Relaxed structures: R-3m PdCoO2(01-12) on F-43m ErNiSb(110)

3 cells of PdCoO2(01-12) on 2 of ErNiSb(110), with [01-1-1] along [001]; the film is strained by +4.6% and +1.9% in the plane and −2.5% along its normal. The learned potential PET-MAD placed the film on the substrate, for up to three pairs of terminations. DFT then relaxed up to 6 Å on each side of the interface, with the rest of the substrate held and the rest of the film rigid, and the same atoms of each slab alone.

The interface (15 Co, 20 Er, 20 Ni, 30 O, 15 Pd and 20 Sb atoms), relaxed in r2SCAN+rVV10:
120
Lattice="0 6.2516 0 -8.8411 0 0 0 0 46.08" pbc="T T F"
Sb -6.631 0.061 6.999
Sb -2.211 0.061 6.999
Er -6.634 3.178 7.054
Er -2.213 3.178 7.054
Ni -4.424 1.495 7.251
Ni -0.004 1.495 7.251
Er -4.42 0.001 9.325
Er 0 0.001 9.325
Sb -4.423 3.139 9.3
Sb -0.002 3.139 9.3
Ni -6.631 4.662 9.319
Ni -2.211 4.662 9.319
Sb -6.631 0 11.564
Sb -2.21 0 11.564
Ni -4.421 1.563 11.564
Ni 0 1.563 11.564
Er -6.631 3.126 11.564
Er -2.21 3.126 11.564
Er -4.421 0 13.774
Er 0 0 13.774
Sb -4.421 3.126 13.774
Sb 0 3.126 13.774
Ni -6.631 4.689 13.774
Ni -2.21 4.689 13.774
Sb -6.631 0 15.985
Sb -2.21 0 15.985
Ni -4.421 1.563 15.985
Ni 0 1.563 15.985
Er -6.631 3.126 15.985
Er -2.21 3.126 15.985
Er -4.421 0 18.195
Er 0 0 18.195
Sb -4.421 3.126 18.195
Sb 0 3.126 18.195
Ni -6.631 4.689 18.195
Ni -2.21 4.689 18.195
Sb -6.631 0 20.405
Sb -2.21 0 20.405
Ni -4.421 1.563 20.405
Ni 0 1.563 20.405
Er -6.631 3.126 20.405
Er -2.21 3.126 20.405
Sb -4.394 3.11 22.613
Sb -0.026 3.11 22.613
Ni -6.631 4.694 22.577
Er -4.381 6.238 22.649
Er -0.04 6.238 22.649
Ni -2.21 4.662 22.657
Er -6.631 3.058 24.734
Sb -6.631 6.215 24.759
Ni -4.413 1.528 24.858
Ni -0.008 1.528 24.858
Er -2.211 3.09 24.914
Sb -2.21 6.218 25.03
Ni -6.631 4.548 26.774
Sb -8.773 3.272 26.994
Sb -4.49 3.272 26.994
Ni -2.211 4.465 27.241
Er -8.499 0.192 27.284
Er -4.763 0.192 27.283
O -6.632 0.882 28.575
O -3.624 0.874 28.942
O -0.799 0.874 28.942
Co -8.138 2.07 29.301
Co -5.126 2.07 29.301
Pd -6.632 5.163 29.323
Co -2.211 2.026 29.42
Pd -3.637 5.146 29.509
Pd -0.786 5.146 29.509
O -6.632 3.17 29.802
O -3.677 3.153 29.904
O -0.746 3.153 29.904
O -8.082 1.538 31.195
O -5.182 1.538 31.195
O -2.212 1.539 31.23
Co -6.632 2.693 31.657
Co -3.698 2.681 31.7
Co -0.725 2.681 31.7
Pd -8.085 5.835 31.698
Pd -5.18 5.835 31.698
Pd -2.212 5.834 31.741
O -8.103 3.845 32.152
O -5.161 3.845 32.152
O -2.212 3.839 32.168
O -6.632 2.234 33.498
O -3.688 2.229 33.524
O -0.735 2.229 33.524
Pd -6.632 0.26 33.98
Pd -3.685 0.26 33.98
Pd -0.738 0.26 33.98
Co -8.105 3.385 33.98
Co -5.158 3.385 33.98
Co -2.211 3.385 33.98
O -6.631 4.53 34.45
O -3.684 4.53 34.45
O -0.737 4.53 34.45
O -8.105 2.937 35.807
O -5.158 2.937 35.807
O -2.211 2.937 35.807
Pd -8.104 0.96 36.242
Pd -5.157 0.96 36.242
Pd -2.21 0.96 36.242
Co -6.632 4.085 36.284
Co -3.685 4.085 36.284
Co -0.738 4.085 36.284
O -8.105 5.234 36.718
O -5.158 5.234 36.718
O -2.211 5.234 36.718
O -6.63 3.679 38.155
O -3.683 3.679 38.155
O -0.736 3.679 38.155
Pd -6.63 1.635 38.474
Pd -3.683 1.635 38.474
Pd -0.736 1.635 38.474
Co -8.104 4.918 38.517
Co -5.157 4.918 38.517
Co -2.21 4.918 38.517
O -6.632 5.976 38.979
O -3.685 5.976 38.979
O -0.738 5.976 38.979

The strained slab of R-3m PdCoO2(01-12) alone (15 Co, 30 O and 15 Pd atoms), relaxed in r2SCAN+rVV10:
60
Lattice="0 6.2516 0 -8.8411 0 0 0 0 23.04" pbc="T T F"
O -6.633 0.764 6.517
O -3.686 0.764 6.517
O -0.739 0.765 6.517
Co -8.107 1.826 6.986
Co -5.16 1.826 6.986
Co -2.213 1.826 6.986
Pd -6.633 5.103 7.024
Pd -3.686 5.103 7.024
Pd -0.739 5.103 7.024
O -6.633 3.064 7.367
O -3.686 3.064 7.367
O -0.739 3.064 7.367
O -8.107 1.504 8.787
O -5.16 1.504 8.787
O -2.213 1.504 8.787
Co -6.633 2.659 9.219
Co -3.686 2.659 9.219
Co -0.739 2.659 9.219
Pd -8.107 5.786 9.26
Pd -5.16 5.786 9.26
Pd -2.213 5.786 9.26
O -8.107 3.812 9.693
O -5.16 3.812 9.693
O -2.213 3.812 9.693
O -6.634 2.214 11.056
O -3.687 2.214 11.056
O -0.74 2.214 11.056
Pd -6.634 0.239 11.52
Pd -3.687 0.239 11.52
Pd -0.74 0.239 11.52
Co -8.107 3.365 11.521
Co -5.16 3.365 11.521
Co -2.213 3.365 11.521
O -6.632 4.51 11.991
O -3.685 4.51 11.991
O -0.738 4.51 11.991
O -8.106 2.917 13.348
O -5.159 2.917 13.348
O -2.212 2.917 13.348
Pd -8.106 0.94 13.783
Pd -5.159 0.94 13.783
Pd -2.212 0.94 13.783
Co -6.633 4.065 13.824
Co -3.686 4.065 13.824
Co -0.739 4.065 13.824
O -8.106 5.214 14.259
O -5.159 5.214 14.259
O -2.212 5.214 14.259
O -6.631 3.659 15.696
O -3.684 3.659 15.696
O -0.737 3.659 15.696
Pd -6.632 1.615 16.015
Pd -3.685 1.615 16.015
Pd -0.738 1.615 16.015
Co -8.106 4.898 16.058
Co -5.159 4.898 16.058
Co -2.212 4.898 16.058
O -6.633 5.956 16.52
O -3.686 5.956 16.52
O -0.739 5.956 16.52
